Relaxed structures: Ca2Hf3O8

Films of Ca2Hf3O8 with (110) faces were cut to different thicknesses. Each has the bulk's composition, and bare surfaces. Indices refer to the conventional cell of the ordered crystal (C2/m). The in-plane lattice was held at the bulk's, and all atoms relaxed.

Ca2Hf3O8 (C2/m), relaxed in PBEsol (Quantum ESPRESSO):
{"group": "C2/m", "cell": {"a": 11.225, "b": 6.428, "c": 5.366, "beta": 110.92}, "sites": [["Ca", "4i", 0.2203, 0.5, 0.1511], ["Hf", "2a", 0, 0, 0], ["Hf", "4h", 0, 0.2634, 0.5], ["O", "4i", 0.1015, 0, 0.4128], ["O", "4i", 0.1043, 0.5, 0.4331], ["O", "8j", 0.1107, 0.2192, 0.8972]]}

The (110) surface of Ca2Hf3O8 (C2/m), 5.5 Å film, relaxed in r2SCAN (VASP):
13
Lattice="5.3669 -0.0046 0 -2.0156 6.182 0 0 0 17.3299" pbc="T T F"
O 3.557 0.805 6.484
O -1.105 3.762 6.94
Ca 3.338 5.901 7.201
Hf 2.853 2.347 7.251
O 1.001 1.71 7.86
O 1.759 4.406 8.225
Hf -0.003 3.361 8.665
O 3.602 2.311 9.105
O -1.006 5.012 9.47
Ca 2.023 0.816 10.129
Hf 2.508 4.37 10.079
O 1.099 2.959 10.389
O 1.804 5.912 10.846

The (110) surface of Ca2Hf3O8 (C2/m), 5.5 Å film, relaxed in PBEsol (Quantum ESPRESSO):
13
Lattice="5.3658 0.0031 0 -2.0064 6.1481 0 0 0 17.3299" pbc="T T F"
O 3.591 0.801 6.485
O -1.1 3.762 6.941
Hf 2.858 2.345 7.243
Ca 3.338 5.877 7.23
O 1.008 1.688 7.856
O 1.768 4.392 8.227
Hf 0.002 3.344 8.665
O 3.602 2.299 9.103
O -1.004 5 9.473
Ca 2.032 0.814 10.099
Hf 2.512 4.347 10.087
O 1.104 2.926 10.388
O 1.779 5.89 10.845

The (110) surface of Ca2Hf3O8 (C2/m), 10.9 Å film, relaxed in r2SCAN (VASP):
26
Lattice="5.3669 -0.0046 0 -2.0156 6.182 0 0 0 22.7995" pbc="T T F"
O 3.515 0.787 6.573
O -1.103 3.744 6.86
Ca 3.355 5.915 7.176
Hf 2.843 2.368 7.296
O 0.973 1.755 7.874
O 1.822 4.362 8.137
Hf 0.053 3.49 8.531
O 3.584 2.45 9.176
O -1.001 5.138 9.273
Hf 2.68 4.271 10.089
Ca 1.93 0.861 10.241
O 0.992 3.111 10.395
O 1.917 5.984 10.839
O 3.441 4.094 11.961
O 1.015 0.789 12.404
Ca 0.077 3.039 12.559
Hf 2.678 5.807 12.711
O 0.992 4.944 13.527
O 3.79 1.446 13.624
Hf 1.954 0.411 14.268
O -1.83 5.721 14.662
O 1.034 2.145 14.925
Hf 4.531 1.528 15.504
Ca 2.003 4.163 15.623
O 3.111 0.156 15.94
O 3.859 3.108 16.226

The (110) surface of Ca2Hf3O8 (C2/m), 10.9 Å film, relaxed in PBEsol (Quantum ESPRESSO):
26
Lattice="5.3658 0.0031 0 -2.0064 6.1481 0 0 0 22.7995" pbc="T T F"
O 3.551 0.769 6.575
O -1.099 3.727 6.868
Ca 3.361 5.874 7.203
Hf 2.85 2.346 7.3
O 0.982 1.718 7.884
O 1.833 4.332 8.138
Hf 0.06 3.458 8.539
O 3.59 2.422 9.185
O -0.993 5.115 9.279
Hf 2.688 4.24 10.094
Ca 1.923 0.848 10.243
O 0.997 3.077 10.407
O 1.905 5.956 10.835
O 3.466 4.079 11.964
O 1.015 0.807 12.392
Ca 0.089 3.036 12.556
Hf 2.683 5.795 12.706
O 0.999 4.917 13.52
O 3.788 1.465 13.615
Hf 1.952 0.426 14.261
O -1.828 5.699 14.661
O 1.031 2.166 14.916
Hf 4.528 1.541 15.5
Ca 2.01 4.161 15.597
O 3.111 0.157 15.932
O 3.827 3.118 16.224

The (110) surface of Ca2Hf3O8 (C2/m), 16.4 Å film, relaxed in r2SCAN (VASP):
39
Lattice="5.3669 -0.0046 0 -2.0156 6.182 0 0 0 28.2691" pbc="T T F"
O 3.518 0.785 6.563
O -1.099 3.741 6.853
Ca 3.355 5.907 7.171
Hf 2.847 2.367 7.283
O 0.979 1.748 7.868
O 1.824 4.358 8.133
Hf 0.057 3.484 8.527
O 3.586 2.442 9.164
O -1.003 5.128 9.266
Hf 2.682 4.26 10.091
Ca 1.936 0.859 10.194
O 0.993 3.107 10.386
O 1.908 5.969 10.835
O 3.431 4.092 11.968
O 1.012 0.783 12.332
Ca 0.075 3.055 12.568
Hf 2.678 5.82 12.701
O 0.986 4.999 13.54
O 3.816 1.438 13.576
Hf 2.01 0.54 14.135
O 1.018 2.262 14.729
O -1.812 5.823 14.693
Hf 4.693 1.437 15.568
Ca 1.929 4.206 15.701
O 3.008 0.296 15.937
O 3.94 3.165 16.301
O 0.096 1.292 17.434
O 1.011 4.154 17.883
Ca 2.084 0.221 18.075
Hf -0.677 3.001 18.179
O 3.007 2.133 19.003
O 3.785 4.815 19.105
Hf 1.947 3.777 19.742
O 0.18 2.904 20.136
O 1.025 5.513 20.401
Hf -0.843 4.894 20.986
Ca 4.016 1.349 21.098
O 3.103 3.52 21.416
O 0.501 0.294 21.706

The (110) surface of Ca2Hf3O8 (C2/m), 16.4 Å film, relaxed in PBEsol (Quantum ESPRESSO):
39
Lattice="5.3658 0.0031 0 -2.0064 6.1481 0 0 0 28.2691" pbc="T T F"
O 3.557 0.758 6.568
O -1.091 3.715 6.862
Ca 3.363 5.859 7.202
Hf 2.856 2.337 7.289
O 0.99 1.702 7.881
O 1.838 4.32 8.138
Hf 0.066 3.443 8.536
O 3.595 2.404 9.175
O -0.993 5.096 9.276
Hf 2.692 4.218 10.099
Ca 1.934 0.835 10.203
O 1.001 3.061 10.401
O 1.898 5.927 10.841
O 3.459 4.061 11.975
O 1.013 0.785 12.326
Ca 0.09 3.036 12.57
Hf 2.687 5.788 12.705
O 0.996 4.958 13.549
O 3.818 1.443 13.571
Hf 2.01 0.54 14.135
O 1.018 2.27 14.72
O -1.804 5.785 14.698
Hf 4.693 1.442 15.564
Ca 1.924 4.192 15.699
O 3.007 0.294 15.944
O 3.921 3.17 16.294
O 0.116 1.301 17.428
O 1.013 4.166 17.868
Ca 2.087 0.245 18.066
Hf -0.678 3.009 18.17
O 3.007 2.132 18.993
O 3.785 4.827 19.094
Hf 1.948 3.785 19.733
O 0.176 2.908 20.131
O 1.024 5.526 20.388
Hf -0.842 4.891 20.98
Ca 4.017 1.372 21.067
O 3.105 3.512 21.407
O 0.463 0.321 21.701
